Relaxed structures: Pm-3m NbRh3(110) on Fm-3m CaF2(110)

1 cell of NbRh3(110) on 1 of CaF2(110), with [001] along [1-10]; the film is strained by −0.6% and −0.6% in the plane and +0.6% along its normal. The learned potential PET-MAD placed the film on the substrate, for up to three pairs of terminations. DFT then relaxed up to 6 Å on each side of the interface, with the rest of the substrate held and the rest of the film rigid, and the same atoms of each slab alone.

The interface (10 Ca, 20 F, 5 Nb and 15 Rh atoms), relaxed in r2SCAN+rVV10:
50
Lattice="3.8374 0 0 0 5.4269 0 0 0 44.8" pbc="T T F"
F 0.003 1.426 6.53
F 0.003 4 6.538
Ca 1.921 2.713 6.718
Ca 0.001 0 8.389
F 1.921 1.349 8.493
F 1.921 4.078 8.494
F 0.001 1.355 10.376
Ca 1.919 2.713 10.412
F 0.001 4.071 10.377
Ca 0 0 12.306
F 1.919 1.357 12.306
F 1.919 4.07 12.306
F 0 1.357 14.225
Ca 1.919 2.713 14.225
F 0 4.07 14.225
Ca 0 0 16.143
F 1.919 1.357 16.143
F 1.919 4.07 16.143
F 0 1.357 18.062
Ca 1.919 2.713 18.062
F 0 4.07 18.062
F 1.918 1.355 20.009
F 1.919 4.074 19.955
Ca 3.837 5.412 19.981
F 0 3.995 21.81
Ca 1.919 2.714 21.901
F 3.837 1.305 21.993
F 1.918 4.265 23.553
Ca 3.837 5.34 23.811
F 1.918 1.527 24.052
Nb 1.917 1.791 26.161
Rh 1.917 4.443 26.207
Rh 3.836 0.43 27.283
Rh 3.835 3.084 27.337
Rh 1.917 1.741 28.788
Nb 1.917 4.47 28.764
Rh 3.835 0.39 30.135
Rh 3.835 3.098 30.144
Nb 1.917 1.744 31.511
Rh 1.917 4.458 31.511
Rh 3.835 0.388 32.884
Rh 3.836 3.101 32.883
Rh 1.917 1.745 34.223
Nb 1.917 4.46 34.258
Rh 3.836 0.389 35.589
Rh 3.835 3.099 35.59
Rh 1.918 4.458 36.916
Nb 1.917 1.745 37.025
Rh 0.001 0.405 38.215
Rh 3.837 3.077 38.216

The slab of Fm-3m CaF2(110) alone (10 Ca and 20 F atoms), relaxed in r2SCAN+rVV10:
30
Lattice="3.8374 0 0 0 5.4269 0 0 0 30.72" pbc="T T F"
F 0.003 1.426 6.708
F 0.003 4 6.716
Ca 1.921 2.713 6.896
Ca 0.001 0 8.567
F 1.921 1.349 8.67
F 1.921 4.078 8.672
F 0.001 1.355 10.554
Ca 1.919 2.713 10.59
F 0.001 4.071 10.555
Ca 0 0 12.484
F 1.919 1.357 12.484
F 1.919 4.07 12.484
F 0 1.357 14.402
Ca 1.919 2.713 14.402
F 0 4.07 14.402
Ca 0 0 16.321
F 1.919 1.357 16.321
F 1.919 4.07 16.321
F 0 1.357 18.24
Ca 1.919 2.713 18.24
F 0 4.07 18.24
Ca 3.837 5.426 20.129
F 1.919 1.359 20.163
F 1.919 4.067 20.164
F 3.837 1.361 22.046
F 0 4.061 22.046
Ca 1.918 2.711 22.147
Ca 3.836 5.423 23.828
F 1.918 1.288 23.992
F 1.918 4.13 23.993

The strained slab of Pm-3m NbRh3(110) alone (5 Nb and 15 Rh atoms), relaxed in r2SCAN+rVV10:
20
Lattice="3.8374 0 0 0 5.4269 0 0 0 25.6" pbc="T T F"
Rh 1.914 4.418 6.746
Nb 1.914 1.704 6.855
Rh 3.833 0.351 7.928
Rh 3.833 3.057 7.928
Rh 1.914 1.704 9.357
Nb 1.914 4.418 9.392
Rh 3.833 0.355 10.755
Rh 3.833 3.054 10.755
Nb 1.914 1.704 12.13
Rh 1.914 4.418 12.13
Rh 3.833 0.348 13.503
Rh 3.833 3.061 13.502
Rh 1.915 1.704 14.842
Nb 1.914 4.42 14.877
Rh 3.833 0.349 16.208
Rh 3.833 3.059 16.209
Rh 1.915 4.418 17.535
Nb 1.914 1.705 17.643
Rh 3.836 0.365 18.834
Rh 3.834 3.037 18.835

The interface (10 Ca, 20 F, 5 Nb and 15 Rh atoms), relaxed in r2SCAN+rVV10:
50
Lattice="3.8374 0 0 0 5.4269 0 0 0 44.8" pbc="T T F"
F 0.003 1.426 6.577
F 0.003 4 6.585
Ca 1.921 2.713 6.764
Ca 0.001 0 8.436
F 1.921 1.349 8.539
F 1.921 4.078 8.54
F 0.001 1.355 10.422
F 0.001 4.071 10.423
Ca 1.919 2.713 10.458
Ca 0 0 12.352
F 1.919 1.357 12.352
F 1.919 4.07 12.352
F 0 1.357 14.271
Ca 1.919 2.713 14.271
F 0 4.07 14.271
Ca 0 0 16.19
F 1.919 1.357 16.19
F 1.919 4.07 16.19
F 0 1.357 18.108
Ca 1.919 2.713 18.108
F 0 4.07 18.108
Ca 0 0.001 20.013
F 1.919 1.357 20.027
F 1.919 4.071 20.027
F 0 1.361 21.928
F 0 4.067 21.928
Ca 1.919 2.715 21.966
Ca 0 0.002 23.791
F 1.919 1.334 23.841
F 1.919 4.097 23.841
Rh 1.922 1.358 26.129
Rh 1.922 4.076 26.129
Nb 0.003 0.004 27.355
Rh 0.003 2.717 27.466
Rh 1.922 1.356 28.771
Rh 1.922 4.078 28.771
Rh 0.003 0.004 30.132
Nb 0.003 2.717 30.108
Rh 1.922 1.36 31.492
Rh 1.922 4.074 31.491
Nb 0.003 0.004 32.864
Rh 0.003 2.717 32.864
Rh 1.923 1.358 34.231
Rh 1.922 4.071 34.233
Rh 0.003 0 35.617
Nb 0.003 2.717 35.602
Rh 1.921 1.341 37.033
Rh 1.922 4.083 37.033
Nb 0.003 0.001 38.148
Rh 0.002 2.71 38.227

The strained slab of Pm-3m NbRh3(110) alone (5 Nb and 15 Rh atoms), relaxed in r2SCAN+rVV10:
20
Lattice="3.8374 0 0 0 5.4269 0 0 0 25.6" pbc="T T F"
Rh 1.924 1.343 6.749
Rh 1.924 4.1 6.748
Nb 0.005 0.008 7.952
Rh 0.005 2.721 8.065
Rh 1.924 1.365 9.394
Rh 1.924 4.078 9.394
Rh 0.005 0.008 10.743
Nb 0.005 2.722 10.73
Rh 1.923 1.365 12.099
Rh 1.924 4.078 12.098
Nb 0.005 0.008 13.471
Rh 0.005 2.721 13.471
Rh 1.924 1.362 14.838
Rh 1.923 4.075 14.84
Rh 0.004 0.004 16.224
Nb 0.004 2.721 16.209
Rh 1.923 1.346 17.64
Rh 1.924 4.088 17.64
Nb 0.005 0.005 18.755
Rh 0.003 2.714 18.834

The interface (10 Ca, 20 F, 5 Nb and 15 Rh atoms), relaxed in r2SCAN+rVV10:
50
Lattice="3.8374 0 0 0 5.4269 0 0 0 46.08" pbc="T T F"
F 0.003 1.426 6.768
F 0.003 4 6.776
Ca 1.921 2.713 6.956
Ca 0.001 0 8.627
F 1.921 1.349 8.73
F 1.921 4.078 8.732
F 0.001 1.355 10.614
Ca 1.919 2.713 10.65
F 0.001 4.071 10.615
Ca 0 0 12.544
F 1.919 1.357 12.544
F 1.919 4.07 12.544
F 0 1.357 14.463
Ca 1.919 2.713 14.463
F 0 4.07 14.463
Ca 0 0 16.381
F 1.919 1.357 16.381
F 1.919 4.07 16.381
F 0 1.357 18.3
Ca 1.919 2.713 18.3
F 0 4.07 18.3
F 1.919 1.357 20.217
F 1.919 4.071 20.213
Ca 0 5.426 20.212
F 0 1.343 22.137
Ca 1.919 2.713 22.138
F 0 4.064 22.123
F 1.919 1.354 24.032
F 1.919 4.104 24.005
Ca 0.001 5.411 24.026
Rh 1.925 2.652 25.965
Nb 0.003 1.654 27.285
Rh 0.004 4.422 27.261
Rh 1.923 0.337 28.602
Rh 1.923 3.078 28.588
Nb 0.004 4.438 29.932
Rh 0.005 1.72 29.961
Rh 1.923 0.383 31.331
Rh 1.923 3.089 31.336
Nb 0.004 1.738 32.692
Rh 0.004 4.452 32.692
Rh 1.923 0.385 34.04
Rh 1.923 3.094 34.047
Rh 0.005 1.731 35.413
Nb 0.004 4.45 35.439
Rh 1.924 0.347 36.767
Rh 1.924 3.078 36.77
Nb 0.003 1.656 38.111
Rh 0.005 4.43 38.093
Rh 1.925 2.725 39.339

The strained slab of Pm-3m NbRh3(110) alone (5 Nb and 15 Rh atoms), relaxed in r2SCAN+rVV10:
20
Lattice="3.8374 0 0 0 5.4269 0 0 0 26.88" pbc="T T F"
Rh 1.925 2.769 6.777
Nb 0.005 1.649 8.004
Rh 0.005 4.431 8.035
Rh 1.924 0.347 9.35
Rh 1.924 3.081 9.352
Rh 0.006 1.718 10.706
Nb 0.005 4.44 10.69
Rh 1.924 0.386 12.083
Rh 1.924 3.091 12.088
Nb 0.005 1.741 13.444
Rh 0.005 4.454 13.444
Rh 1.924 0.388 14.791
Rh 1.924 3.097 14.798
Rh 0.006 1.733 16.164
Nb 0.005 4.453 16.191
Rh 1.925 0.35 17.518
Rh 1.925 3.081 17.521
Rh 0.006 4.433 18.844
Nb 0.004 1.659 18.862
Rh 1.926 2.728 20.09
